Relaxed point defects in KBa3MgTa3N8 (P21/c)

Each is one defect in a periodic cell, named by the atoms that it adds and removes. Nearby atoms may have rearranged, and its site needn't be the most stable one. Unless it was free, the lattice is the bulk crystal's, which may come from another functional.

Mg in place of one Ta atom (Ba24K8Mg9N64Ta23, charge -3), loosely relaxed in r2SCAN:
128
Lattice="11.8548 0 -0.0008 0 11.9948 0 -0.2337 0 16.4497" pbc="T T T"
N 3.483 3.959 0.077
N 9.384 3.819 0.28
N 5.426 8.736 0.568
N 11.315 8.652 0.62
Ba 4.226 11.094 0.733
Ba 10.493 11.162 0.804
Mg 7.557 3.479 1.143
Mg 1.716 3.612 1.093
Ta 1.304 8.849 1.111
Ta 7.238 8.866 1.087
N 1.559 10.756 1.145
Ba 4.422 6.219 1.225
Ba 10.315 6.213 1.259
N 7.631 10.81 1.275
N 1.936 1.904 2.139
N 6.726 5.048 2.116
N 0.803 5.155 2.059
N 7.557 1.711 2.192
Ba 4.499 2.708 2.579
Ba 10.803 2.806 2.595
Ta 7.239 11.962 2.831
Mg 1.409 0.043 2.874
N 1.671 8.03 2.914
N 7.51 7.994 2.857
N 11.172 0.089 3.21
N 5.304 11.886 3.161
Ta 7.493 6.139 3.437
Ta 1.582 6.174 3.437
K 4.17 9.012 3.439
K 10.027 9.083 3.445
N 3.423 5.518 3.797
N 9.344 5.532 3.798
N 8.285 11.495 4.449
K 7.556 3.034 4.634
N 2.502 11.322 4.588
K 1.685 2.973 4.704
Ta 10.156 0.152 4.802
Ta 4.262 0.018 4.854
N 0.482 6.115 5.078
N 6.434 6.072 5.099
N 10.099 2.056 5.345
N 4.187 1.933 5.38
Ta 4.487 6.032 5.386
Ta 10.396 6.073 5.384
Ba 1.112 9.054 5.499
Ba 7.01 8.941 5.601
N 4.076 7.754 6.033
N 9.931 7.788 6.008
N 5.133 11.012 6.226
N 10.955 11.068 6.169
Ba 1.423 0.267 6.939
N 4.193 4.846 6.928
N 10.139 4.897 6.946
Ba 7.379 0.294 6.968
Ta 4.494 2.861 7.091
Ta 10.433 2.914 7.09
Mg 4.113 9.519 7.119
Mg 10.053 9.529 7.116
Ba 7.387 5.097 7.49
Ba 1.446 5.153 7.475
N 0.393 2.763 7.603
N 6.3 2.726 7.656
N 2.302 9.849 8.015
N 8.214 9.849 7.981
N 3.399 2.142 8.487
N 9.348 2.186 8.5
N 5.309 9.239 8.845
N 11.227 9.257 8.828
Ba 4.207 6.879 8.885
Ba 10.147 6.879 8.91
Mg 1.565 2.483 9.299
Mg 7.513 2.48 9.33
Ta 1.177 9.108 9.365
Ta 7.12 9.103 9.355
Ba 4.341 11.737 9.405
Ba 10.245 11.75 9.415
N 1.493 7.128 9.526
N 7.429 7.118 9.471
N 0.661 0.991 10.349
N 6.619 0.976 10.369
N 1.61 4.205 10.445
N 7.529 4.222 10.454
Ba 4.631 3.079 10.798
Ba 10.547 3.071 10.879
Ta 7.116 5.967 11.03
Ta 1.196 5.933 11.059
N 1.422 10.014 11.122
N 7.429 10.002 11.105
N 11.096 5.89 11.33
N 5.166 5.968 11.302
K 3.946 8.94 11.686
K 9.994 8.992 11.712
Ta 1.454 11.889 11.664
Ta 7.4 11.866 11.681
N 3.327 0.47 11.993
N 9.251 0.493 12.036
N 8.165 6.537 12.612
N 2.27 6.426 12.654
K 7.435 2.933 13.004
Ta 4.143 5.857 12.979
Ta 10.012 5.908 12.977
K 1.623 2.935 13.052
N 0.419 0.01 13.328
N 6.319 11.922 13.325
N 4.236 3.973 13.472
N 9.927 4.066 13.605
Ta 4.364 11.946 13.615
Ta 10.328 11.983 13.641
Ba 6.866 9.041 13.813
Ba 0.954 9.196 13.933
N 10.803 7.048 14.24
N 3.949 10.206 14.205
N 9.954 10.241 14.239
N 4.933 6.971 14.277
N 4.052 1.139 15.148
N 9.993 1.152 15.18
Ba 7.229 5.688 15.221
Ba 1.214 5.79 15.212
Ta 4.404 3.121 15.265
Ta 10.26 3.135 15.34
Mg 4.001 8.452 15.341
Mg 9.912 8.496 15.382
Ba 7.291 0.818 15.818
N 6.186 3.247 15.86
N 0.185 3.36 15.892
Ba 1.367 0.983 15.972
N 8.06 8.091 16.134
N 2.184 8.082 16.166

Mg in place of one Ta atom (Ba24K8Mg9N64Ta23, charge -2, atomic moments summing to 0.6 μB), loosely relaxed in r2SCAN:
128
Lattice="11.8548 0 -0.0008 0 11.9948 0 -0.2337 0 16.4497" pbc="T T T"
N 3.472 3.883 0.151
N 9.369 3.895 0.25
N 5.409 8.732 0.602
N 11.309 8.677 0.601
Ba 4.279 11.123 0.734
Ba 10.481 11.188 0.818
Mg 7.562 3.488 1.11
Mg 1.669 3.616 1.105
Ta 1.294 8.835 1.103
Ta 7.24 8.871 1.067
Ba 4.381 6.238 1.227
N 1.607 10.743 1.15
N 7.598 10.83 1.242
Ba 10.341 6.249 1.265
N 2.022 1.856 2.131
N 6.684 4.998 2.146
N 7.694 1.746 2.21
N 0.718 4.995 2.228
Ba 4.663 2.851 2.642
Ba 10.537 2.901 2.643
N 7.6 7.948 2.794
Ta 7.281 11.991 2.805
N 1.583 7.958 2.889
Mg 1.43 11.934 2.869
N 5.347 0.002 3.151
N 11.243 0.265 3.18
Ta 7.501 6.11 3.427
K 4.097 9.03 3.436
Ta 1.55 6.115 3.496
K 10.091 9.045 3.474
N 3.413 5.504 3.824
N 9.331 5.452 3.825
N 8.356 11.411 4.36
N 2.529 11.331 4.565
K 1.593 2.849 4.651
K 7.509 3.044 4.722
Ta 4.276 0.066 4.836
Ta 10.19 0.132 4.76
N 6.427 6.114 5.078
N 0.484 6.109 5.152
N 4.182 1.983 5.358
N 9.979 1.981 5.426
Ta 10.386 6.032 5.411
Ta 4.487 6.06 5.398
Ba 7.036 8.947 5.558
Ba 1.162 8.975 5.565
N 9.889 7.746 5.999
N 4.063 7.787 6.028
N 11.026 10.987 6.043
N 5.161 11.056 6.195
Ba 7.452 0.311 6.912
Ba 1.42 0.215 6.968
N 4.247 4.881 6.954
N 10.115 4.867 6.975
Ta 4.508 2.883 7.083
Ta 10.41 2.88 7.126
Mg 10.066 9.521 7.063
Mg 4.16 9.561 7.117
Ba 1.472 5.094 7.5
Ba 7.358 5.139 7.509
N 0.388 2.708 7.572
N 6.317 2.713 7.64
N 8.245 9.877 7.94
N 2.362 9.843 8.073
N 3.4 2.182 8.476
N 9.366 2.145 8.561
N 11.259 9.257 8.742
N 5.351 9.288 8.836
Ba 4.208 6.947 8.886
Ba 10.163 6.881 8.907
Mg 1.553 2.46 9.29
Mg 7.514 2.485 9.334
Ta 7.163 9.134 9.329
Ta 1.172 9.107 9.37
Ba 4.396 11.787 9.385
N 1.479 7.125 9.519
N 7.445 7.148 9.474
Ba 10.21 11.698 9.471
N 0.65 0.979 10.347
N 6.608 1.032 10.434
N 1.596 4.198 10.43
N 7.507 4.246 10.432
Ba 4.628 3.127 10.786
Ba 10.554 3.058 10.905
Ta 1.19 5.928 11.049
Ta 7.115 5.988 11.021
N 7.527 10.056 11.054
N 1.292 9.99 11.156
N 11.094 5.891 11.333
N 5.166 5.996 11.311
K 3.877 8.967 11.67
K 10.041 8.984 11.729
Ta 1.431 11.872 11.658
Ta 7.408 11.889 11.703
N 3.325 0.395 11.958
N 9.239 0.551 12.087
N 2.267 6.427 12.641
N 8.164 6.533 12.613
K 1.639 2.923 13.004
K 7.429 2.966 12.981
Ta 4.139 5.87 12.984
Ta 10.012 5.913 12.977
N 0.426 0.067 13.342
N 6.299 11.85 13.332
N 4.208 3.992 13.511
N 9.944 4.071 13.611
Ta 4.343 11.91 13.602
Ta 10.333 0.023 13.664
Ba 6.843 9.013 13.757
Ba 0.938 9.21 13.957
N 10.807 7.062 14.235
N 3.901 10.188 14.218
N 9.975 10.269 14.248
N 4.912 6.973 14.299
N 4.01 1.131 15.11
Ba 1.221 5.776 15.141
N 10 1.176 15.215
Ba 7.225 5.686 15.208
Ta 4.382 3.097 15.286
Ta 10.265 3.162 15.351
Mg 3.982 8.451 15.362
Mg 9.898 8.517 15.364
Ba 7.287 0.803 15.76
Ba 1.322 0.947 15.892
N 6.166 3.21 15.873
N 0.195 3.367 15.906
N 8.031 8.117 16.084
N 2.165 8.027 16.18

Ta in place of one N atom (Ba24K8Mg8N63Ta25, charge +2), loosely relaxed in r2SCAN:
128
Lattice="11.8548 0 -0.0008 0 11.9948 0 -0.2337 0 16.4497" pbc="T T T"
N 3.293 3.833 0.054
N 9.452 4.19 0.313
N 11.422 8.866 0.493
N 5.429 8.742 0.626
Ba 4.393 11.186 0.678
Ba 10.282 11.16 0.754
Mg 1.638 3.488 1.138
Ba 4.554 6.19 1.136
Ta 1.339 8.926 1.073
Mg 7.605 3.617 1.181
Ta 7.221 8.956 1.178
N 1.684 10.892 1.323
N 7.525 10.931 1.295
N 0.544 5.142 1.65
Ba 10.118 6.989 1.814
N 7.768 1.832 2.214
N 1.783 1.834 2.271
N 6.619 4.997 2.303
Ba 4.66 2.883 2.595
Ta 7.283 0.111 2.841
Ba 10.529 2.952 2.758
N 1.39 7.949 2.824
Ta 1.352 0.089 2.859
N 7.581 7.988 2.885
N 5.339 0.085 3.154
N 11.266 0.1 3.204
Ta 1.433 6.054 3.179
K 3.975 9.047 3.384
N 3.291 5.518 3.589
Ta 7.359 6.159 3.582
K 9.88 9.306 3.878
N 9.134 5.469 4.055
N 2.406 11.563 4.445
N 8.321 11.561 4.438
Ta 4.269 0.14 4.81
Ta 10.175 0.172 4.845
K 7.495 3.042 4.806
N 0.414 5.772 4.808
K 1.706 3.004 4.872
N 6.222 6.25 5.163
N 4.332 2.017 5.305
Ta 4.27 6.061 5.294
N 10.096 2.03 5.379
Ta 10.413 5.957 5.468
Ba 1.049 8.809 5.567
Ba 6.815 9.052 5.654
N 3.74 7.754 5.894
N 10.233 7.717 6.108
N 4.972 11.042 6.183
N 10.886 11.035 6.176
N 4.011 4.849 6.816
Ba 1.406 0.19 7.026
Ba 7.423 0.356 7.026
Ta 4.497 2.914 7.065
Ta 10.424 2.854 7.15
N 10.164 4.839 7.051
Mg 4.004 9.448 7.082
Mg 10.062 9.459 7.233
Ba 1.395 5.106 7.531
Ba 7.392 5.268 7.489
N 0.374 2.687 7.672
N 6.287 2.888 7.678
N 2.217 9.775 7.941
N 8.179 9.878 7.909
N 3.412 2.088 8.404
N 9.31 2.071 8.479
N 5.35 9.044 8.618
Ba 4.18 6.76 8.924
N 11.196 9.211 8.956
Ba 10.322 6.704 9.052
Mg 1.603 2.438 9.312
Mg 7.529 2.562 9.31
Ta 7.121 9.078 9.284
Ta 1.179 9.062 9.375
Ba 4.441 11.689 9.354
Ba 10.319 11.721 9.431
N 1.405 7.069 9.538
N 7.671 7.182 9.574
N 0.726 0.943 10.366
N 6.641 1.076 10.387
N 1.844 4.21 10.4
N 7.768 4.293 10.386
Ba 4.583 3.089 10.713
Ba 10.459 2.93 10.919
N 7.173 10.047 11.022
Ta 1.338 5.885 11.098
Ta 7.332 5.974 11.07
N 1.632 9.97 11.076
N 5.379 5.935 11.313
K 9.777 8.851 11.576
K 4.182 8.992 11.625
Ta 1.572 11.828 11.631
Ta 7.401 11.884 11.642
N 11.338 5.721 11.758
N 9.319 0.291 11.979
N 3.417 0.489 11.962
N 2.501 6.558 12.541
N 8.41 6.454 12.71
K 1.691 2.88 12.873
K 7.069 2.989 12.886
Ta 4.317 5.905 12.95
Ta 10.079 5.572 13.237
N 0.511 11.783 13.295
N 6.396 11.976 13.34
N 9.546 3.685 13.42
N 4.204 4.044 13.543
Ta 10.412 11.747 13.556
Ta 4.439 11.967 13.585
Ba 1.071 9.098 13.74
Ba 6.947 9.162 13.856
N 10.015 9.977 14.075
N 4.043 10.233 14.198
N 5.002 7 14.328
N 10.628 6.437 14.943
N 10.23 0.918 15.141
N 4.106 1.164 15.12
Ta 10.182 2.914 15.058
Ba 1.759 5.797 15.056
Ta 4.373 3.13 15.291
Ba 7.321 5.786 15.259
Mg 4.073 8.521 15.345
Mg 9.974 8.386 15.37
Ba 1.316 0.857 15.72
Ba 7.266 0.96 15.758
N 6.102 3.367 16.022
N 2.219 8.179 16.149
N 8.151 8.24 16.298
Ta 10.901 4.969 16.36

Ta in place of one N atom (Ba24K8Mg8N63Ta25, charge +4, atomic moments summing to 1.2 μB), loosely relaxed in r2SCAN:
128
Lattice="11.8548 0 -0.0008 0 11.9948 0 -0.2337 0 16.4497" pbc="T T T"
N 9.445 3.927 0.147
N 11.429 8.586 0.325
N 5.587 8.354 0.536
Ba 10.191 10.977 0.643
Ba 4.286 10.505 0.709
Mg 1.752 3.499 0.998
Mg 7.614 3.588 1.066
Ba 4.489 6.057 1.142
Ta 1.268 8.78 1.079
Ta 7.312 8.794 1.192
N 1.463 10.775 1.164
Ta 3.948 1.471 1.333
Ba 10.234 6.37 1.301
N 7.359 10.827 1.353
N 2.166 1.667 1.988
N 7.829 1.773 2.06
N 0.879 4.928 2.075
N 6.8 5.019 2.22
Ba 10.608 3.013 2.491
Ta 1.335 11.951 2.66
Ta 7.181 0.185 2.776
N 5.114 0.634 2.797
N 11.295 0.21 2.942
N 1.315 7.955 2.883
N 7.741 7.956 2.934
Ta 1.552 6.098 3.407
Ta 7.588 6.11 3.532
K 4.064 8.791 3.531
Ba 5.069 3.478 3.634
K 10.233 9.043 3.56
N 3.474 5.728 3.749
N 9.392 5.399 3.894
N 2.346 11.319 4.191
N 8.284 11.823 4.375
Ta 4.13 0.093 4.537
Ta 10.239 0.197 4.648
K 1.459 3.014 4.752
K 8.028 2.933 4.899
N 0.555 5.918 5.08
N 6.396 6.021 5.101
N 10.516 1.99 5.317
Ta 4.444 6.093 5.448
Ta 10.477 5.993 5.45
N 5.119 10.818 5.469
N 3.905 1.702 5.577
Ba 1.119 8.82 5.655
Ba 7.126 8.815 5.676
N 11.006 10.937 5.799
N 10.108 7.755 6.044
N 4.048 7.786 6.101
N 4.102 4.76 6.849
Ba 1.36 0.297 6.919
Mg 4.182 9.654 6.931
Ba 7.116 0.108 7.028
N 10.186 4.855 7.015
Ta 10.482 2.865 7.115
Mg 10.163 9.617 7.08
Ta 4.39 2.788 7.198
N 6.238 2.632 7.526
Ba 7.407 5.031 7.552
Ba 1.443 5.113 7.62
N 0.347 2.681 7.835
N 2.431 9.975 7.913
N 8.42 9.842 8.121
N 9.218 2.111 8.333
N 5.466 9.523 8.504
N 3.417 2.084 8.669
N 11.398 9.479 8.736
Ba 4.271 7.006 8.862
Ba 10.112 7.1 8.87
Mg 7.412 2.426 9.271
Ta 1.327 9.236 9.293
Ta 7.111 9.18 9.344
Mg 1.589 2.486 9.457
N 1.561 7.246 9.481
N 7.244 7.171 9.473
Ba 10.224 11.84 9.489
Ba 4.142 11.622 9.648
N 7.507 4.228 10.338
N 6.462 1.005 10.363
N 1.609 4.33 10.418
N 0.62 1.125 10.601
Ba 10.521 3.241 10.669
Ba 4.586 3.02 10.994
Ta 7.049 5.933 10.997
Ta 1.196 6.056 11.009
N 1.799 10.176 10.988
N 11.078 6.001 11.181
N 7.12 10.038 11.155
N 5.099 5.801 11.327
K 9.821 9.054 11.698
Ta 7.207 11.914 11.691
K 4.195 8.931 11.793
Ta 1.385 11.902 11.799
N 9.073 0.497 11.985
N 3.046 0.645 12.611
N 8.158 6.429 12.574
N 2.22 6.532 12.668
Ta 10.055 5.944 12.845
K 7.632 3.017 12.917
K 1.386 3.127 12.945
Ta 4.048 5.832 12.98
N 0.129 11.547 13.258
N 6.157 0.109 13.383
N 10.249 4.125 13.556
Ta 10.082 11.911 13.58
N 3.944 3.984 13.689
Ba 1.116 8.982 13.698
Ba 6.875 9.235 13.92
Ta 4.307 0.036 13.967
N 10.851 7.187 14.007
N 4.981 6.975 14.133
N 9.419 10.31 14.305
N 4.011 10.22 14.431
N 10.022 1.182 15.089
Ba 7.228 5.853 15.14
Ba 0.976 5.857 15.212
Mg 9.907 8.495 15.19
Ta 10.363 3.15 15.271
Mg 4.061 8.27 15.283
Ta 4.37 3.13 15.374
Ba 1.122 0.686 15.488
Ba 7.313 0.944 15.783
N 4.078 1.06 15.784
N 0.327 3.194 15.851
N 6.093 3.468 15.893
N 2.32 8.067 16.303
N 8.258 8.134 16.321

Ta in place of one N atom (Ba24K8Mg8N63Ta25, charge +6), loosely relaxed in r2SCAN:
128
Lattice="11.8548 0 -0.0008 0 11.9948 0 -0.2337 0 16.4497" pbc="T T T"
N 9.511 3.932 0.16
N 11.482 8.568 0.247
N 5.603 8.382 0.518
Ba 10.239 10.941 0.665
Ba 4.294 10.479 0.758
Mg 7.641 3.56 0.969
Mg 1.555 3.428 1.062
Ta 1.273 8.754 1.089
Ba 4.434 6.175 1.184
Ta 7.324 8.791 1.214
N 1.459 10.748 1.219
Ta 4.071 1.541 1.261
Ba 10.299 6.365 1.315
N 7.376 10.819 1.364
N 2.283 1.588 1.803
N 7.764 1.777 1.995
N 6.841 5.053 2.064
N 0.794 4.777 2.25
Ba 10.412 3.055 2.636
N 5.079 0.653 2.717
Ta 1.33 11.98 2.658
Ta 7.177 0.189 2.754
N 11.311 0.289 2.937
N 1.214 7.869 2.858
N 7.679 7.964 2.975
Ta 1.501 6.048 3.475
Ta 7.583 6.081 3.464
Ba 5.102 3.572 3.585
K 3.969 8.817 3.589
K 10.186 9.016 3.588
N 3.437 5.74 3.784
N 9.386 5.418 3.886
N 2.33 11.4 4.205
N 8.28 11.866 4.345
Ta 4.129 0.146 4.515
Ta 10.233 0.198 4.645
K 1.4 2.972 4.826
N 6.368 5.828 4.996
K 7.935 2.891 5.069
N 0.538 5.964 5.163
N 10.478 1.96 5.377
N 5.117 10.861 5.427
N 4.001 1.789 5.495
Ta 10.442 5.998 5.475
Ta 4.461 6.079 5.46
Ba 1.059 8.819 5.683
Ba 7.101 8.773 5.68
N 10.985 10.898 5.759
N 10.041 7.749 6.067
N 4.243 7.809 6.095
N 4.111 4.806 6.91
Mg 4.214 9.69 6.912
Ba 1.297 0.253 6.975
N 10.142 4.853 7.026
Ba 7.08 0.094 7.06
Mg 10.132 9.616 7.078
Ta 4.408 2.82 7.18
Ta 10.466 2.87 7.155
N 6.241 2.664 7.557
Ba 1.438 5.109 7.646
Ba 7.381 5.083 7.575
N 0.344 2.694 7.84
N 2.46 9.907 7.905
N 8.439 9.897 8.158
N 9.232 2.108 8.395
N 5.499 9.616 8.488
N 3.405 2.069 8.607
N 11.425 9.483 8.686
Ba 4.271 7.071 8.844
Ba 10.127 7.095 8.888
Mg 7.424 2.448 9.285
Ta 1.332 9.214 9.288
Mg 1.597 2.483 9.446
Ta 7.119 9.221 9.352
N 1.551 7.229 9.507
N 7.242 7.209 9.469
Ba 10.19 11.816 9.512
Ba 4.138 11.647 9.652
N 7.446 4.267 10.343
N 6.456 1.023 10.365
N 1.674 4.315 10.438
N 0.634 1.1 10.569
Ba 10.532 3.196 10.707
Ba 4.607 3.096 10.879
Ta 1.215 6.029 11.027
Ta 7.041 5.985 10.999
N 1.804 10.158 10.984
N 11.097 5.944 11.177
N 7.125 10.061 11.175
N 5.091 5.894 11.347
K 9.825 9.066 11.707
Ta 7.197 11.938 11.696
K 4.203 8.93 11.765
Ta 1.372 11.877 11.778
N 9.053 0.538 12.014
N 3.032 0.615 12.616
N 8.166 6.473 12.568
N 2.231 6.51 12.708
Ta 10.053 5.951 12.828
K 1.414 3.098 12.935
K 7.624 3.053 12.919
Ta 4.06 5.824 12.992
N 0.103 11.509 13.223
N 6.123 0.108 13.386
N 10.223 4.148 13.588
Ta 10.079 11.918 13.582
N 3.994 3.941 13.67
Ba 1.13 8.987 13.687
Ba 6.891 9.204 13.903
Ta 4.286 11.99 13.945
N 10.852 7.219 13.961
N 4.976 6.882 14.231
N 9.365 10.346 14.337
N 3.989 10.196 14.445
N 10.087 1.188 15.095
Ba 0.948 5.898 15.167
Ba 7.321 5.863 15.166
Mg 9.908 8.509 15.168
Ta 4.464 3.099 15.293
Ta 10.416 3.158 15.277
Mg 4.068 8.266 15.284
Ba 1.107 0.649 15.456
Ba 7.404 0.818 15.745
N 6.212 3.345 15.698
N 4.058 1.079 15.775
N 0.428 3.218 15.76
N 2.373 8.035 16.369
N 8.297 8.141 16.365

Ta in place of one N atom (Ba24K8Mg8N63Ta25, charge -2), loosely relaxed in r2SCAN:
128
Lattice="11.8548 0 -0.0008 0 11.9948 0 -0.2337 0 16.4497" pbc="T T T"
N 9.611 3.863 0.403
N 3.969 3.822 0.475
N 11.265 8.949 0.481
N 5.366 8.882 0.635
Ta 11.685 3.909 0.683
Ba 4.404 11.432 0.799
Ba 10.446 11.492 0.875
Mg 7.673 3.452 0.985
Ta 1.203 8.883 1.069
Ta 7.211 8.958 1.06
Ba 4.472 6.278 1.175
Ba 10.087 6.579 1.166
Mg 2.312 3.067 1.269
N 7.692 10.891 1.275
N 1.675 10.794 1.391
N 1.089 4.652 2.043
N 6.851 5.042 2.024
N 7.729 1.835 2.368
N 2.642 1.46 2.456
Ba 5.058 2.893 2.824
N 1.256 7.817 2.771
N 7.552 8.012 2.789
Ta 7.396 0.023 2.851
Ta 1.599 11.973 2.955
Ba 10.174 2.929 3.07
K 3.945 8.984 3.28
N 5.512 11.922 3.341
N 11.544 0.384 3.395
Ta 1.545 6.003 3.365
Ta 7.512 6.163 3.383
K 10.073 9.035 3.478
N 3.444 5.73 3.73
N 9.354 5.6 3.819
N 8.527 11.339 4.341
N 2.509 11.205 4.529
K 1.621 2.937 4.67
Ta 4.287 0.078 4.857
Ta 10.287 0.069 4.878
K 7.51 3.121 4.975
N 0.541 5.783 5.024
N 6.418 6.079 5.022
N 4.16 1.958 5.415
Ta 10.463 5.991 5.4
Ta 4.489 6.119 5.363
Ba 6.916 9.041 5.46
Ba 1.125 8.816 5.591
N 9.872 1.806 5.658
N 10.229 7.741 6.028
N 4.131 7.854 5.99
N 11.088 10.927 6.136
N 5.084 11.122 6.264
N 10.043 4.834 6.933
N 4.178 4.897 6.88
Ba 1.445 0.221 7.027
Ba 7.445 0.332 6.98
Ta 4.498 2.918 7.108
Mg 10.08 9.479 7.129
Mg 4.118 9.568 7.134
Ta 10.37 2.865 7.234
Ba 1.474 5.031 7.529
Ba 7.32 5.232 7.53
N 0.355 2.683 7.642
N 6.327 2.787 7.593
N 8.175 9.821 7.802
N 2.257 9.785 7.932
N 3.398 2.235 8.516
N 9.331 2.194 8.676
N 5.278 9.288 8.836
Ba 10.167 6.833 8.917
Ba 4.195 6.919 8.898
N 11.189 9.251 8.883
Mg 7.451 2.543 9.345
Ta 1.165 9.072 9.33
Ta 7.113 9.14 9.251
Mg 1.535 2.445 9.351
Ba 4.287 11.782 9.445
N 1.456 7.081 9.452
N 7.399 7.172 9.47
Ba 10.174 11.72 9.488
N 0.619 0.896 10.281
N 6.496 1.048 10.326
N 7.41 4.292 10.418
N 1.582 4.181 10.481
Ba 4.566 3.16 10.876
N 7.494 10.103 10.928
Ba 10.559 3.058 10.986
Ta 1.17 5.94 11.032
Ta 7.062 6.029 11.036
N 1.562 9.969 11.042
N 11.081 5.969 11.316
N 5.123 6.041 11.369
K 9.921 8.94 11.648
Ta 1.419 11.827 11.618
Ta 7.329 11.927 11.598
K 4.036 8.981 11.68
N 3.224 0.571 11.996
N 9.148 0.635 11.977
N 2.223 6.521 12.602
N 8.133 6.565 12.608
K 7.393 2.977 12.923
K 1.698 2.913 13.044
Ta 4.073 5.96 13.039
Ta 10.004 5.973 12.969
N 0.266 11.766 13.197
N 6.18 11.839 13.178
N 9.954 4.113 13.515
Ta 10.159 11.907 13.533
Ta 4.246 11.949 13.592
N 4.134 4.124 13.693
Ba 6.84 9.112 13.725
Ba 0.98 9.039 13.768
N 9.483 10.236 14.046
N 10.781 7.145 14.222
N 3.719 10.243 14.176
N 4.831 7.105 14.329
N 10.037 1.049 15.102
N 4.022 1.174 15.114
Ba 1.235 5.738 15.138
Ba 7.094 5.788 15.113
Ta 9.947 3.035 15.17
Mg 9.821 8.65 15.27
Ta 4.538 3.085 15.369
Mg 3.919 8.61 15.418
Ba 7.226 0.617 15.593
Ba 1.124 0.704 15.652
N 6.419 3.169 15.663
N 8 8.116 16.124
N 2.078 8.091 16.183

Ta in place of one N atom (Ba24K8Mg8N63Ta25, charge -4), loosely relaxed in r2SCAN:
128
Lattice="11.8548 0 -0.0008 0 11.9948 0 -0.2337 0 16.4497" pbc="T T T"
N 9.419 3.953 0.17
N 11.336 8.619 0.463
N 5.422 8.585 0.692
Ba 10.341 11.077 0.661
Ba 4.528 11.097 0.938
Ta 3.533 1.71 1.023
Mg 7.578 3.525 0.961
Mg 1.624 3.622 1.03
Ba 4.429 5.925 1.021
Ta 1.273 8.757 1.039
Ba 10.239 6.24 1.249
Ta 7.252 8.83 1.156
N 1.502 10.701 1.167
N 7.586 10.801 1.354
N 1.624 1.819 2.027
N 6.809 5.091 2.049
N 7.937 1.837 2.246
N 0.672 5.002 2.186
Ba 10.731 2.759 2.391
Ta 1.525 11.954 2.666
Ta 7.473 0.101 2.861
N 1.438 7.973 2.862
N 7.662 8.003 2.918
N 11.41 11.955 3.116
Ba 5.142 3.008 3.218
Ta 1.529 6.129 3.426
Ta 7.52 6.144 3.442
K 4.059 8.805 3.377
K 10.145 9.047 3.439
N 5.652 0.165 3.492
N 9.352 5.512 3.844
N 3.428 5.629 3.764
N 2.474 11.249 4.275
K 1.624 3.059 4.536
N 8.527 11.537 4.46
Ta 4.225 0.032 4.814
Ta 10.387 0.117 4.772
K 8.076 3.076 4.764
N 0.53 6.068 5.122
N 6.417 6.132 5.08
N 10.531 1.999 5.329
Ta 4.469 6.041 5.399
Ta 10.438 6.055 5.402
Ba 1.102 8.981 5.529
N 3.859 1.801 5.574
Ba 6.965 8.923 5.557
N 10.031 7.788 6.023
N 4.024 7.741 6.064
N 11.095 10.995 6.12
N 4.99 10.943 6.165
Ba 7.286 0.212 6.906
Ba 1.502 0.413 6.925
N 4.179 4.815 6.922
N 10.111 4.862 6.93
Ta 10.498 2.894 7.1
Mg 10.062 9.555 7.122
Ta 4.45 2.835 7.159
Mg 4.06 9.472 7.177
N 6.304 2.655 7.524
Ba 7.352 5.051 7.484
Ba 1.477 5.166 7.503
N 0.377 2.814 7.819
N 8.171 9.771 7.945
N 2.208 9.949 7.884
N 9.277 2.111 8.353
N 3.442 2.148 8.63
Ba 10.062 6.951 8.876
N 5.218 9.217 8.876
N 11.198 9.319 8.88
Ba 4.256 6.75 9.005
Mg 7.44 2.415 9.264
Ta 7.04 9.072 9.344
Ta 1.192 9.163 9.294
Mg 1.627 2.549 9.441
N 1.504 7.175 9.403
Ba 10.229 11.785 9.446
N 7.273 7.076 9.492
Ba 4.183 11.702 9.542
N 6.515 0.938 10.308
N 0.613 1.078 10.408
N 7.619 4.159 10.379
N 1.723 4.316 10.513
Ba 10.518 3.144 10.755
Ta 7.1 5.853 11.033
Ta 1.198 6.057 10.996
N 1.647 10.103 10.97
Ba 4.61 2.989 11.121
N 7.326 9.966 11.087
N 11.085 5.967 11.191
N 5.188 5.674 11.459
Ta 7.301 11.849 11.642
K 9.902 9.003 11.708
Ta 1.407 11.916 11.675
K 4.115 9.121 11.792
N 9.172 0.479 11.947
N 3.175 0.604 12.208
N 2.253 6.772 12.508
N 8.187 6.447 12.566
Ta 10.066 5.918 12.87
K 7.616 2.865 12.995
K 1.497 2.99 13.074
Ta 4.031 6.061 13.052
N 0.208 11.742 13.202
N 6.233 11.9 13.267
N 10.183 4.075 13.488
Ta 10.147 11.927 13.592
Ta 4.299 0.119 13.811
Ba 1.055 9.103 13.795
Ba 6.855 9.26 13.893
N 10.842 7.128 14.076
N 4.938 7.314 14.111
N 3.643 4.534 14.156
N 9.629 10.235 14.23
N 3.842 10.335 14.345
N 9.915 1.169 15.106
Ba 1.16 5.727 15.057
Ba 7.127 5.851 15.069
Ta 4.514 3.054 15.184
Ta 10.257 3.15 15.26
Mg 9.885 8.462 15.268
Mg 3.972 8.55 15.432
N 6.326 3.39 15.545
Ba 1.139 0.728 15.63
N 4.003 1.074 15.551
Ba 7.127 0.826 15.778
N 0.159 3.305 15.871
N 2.167 7.931 16.158
N 8.106 8.113 16.211
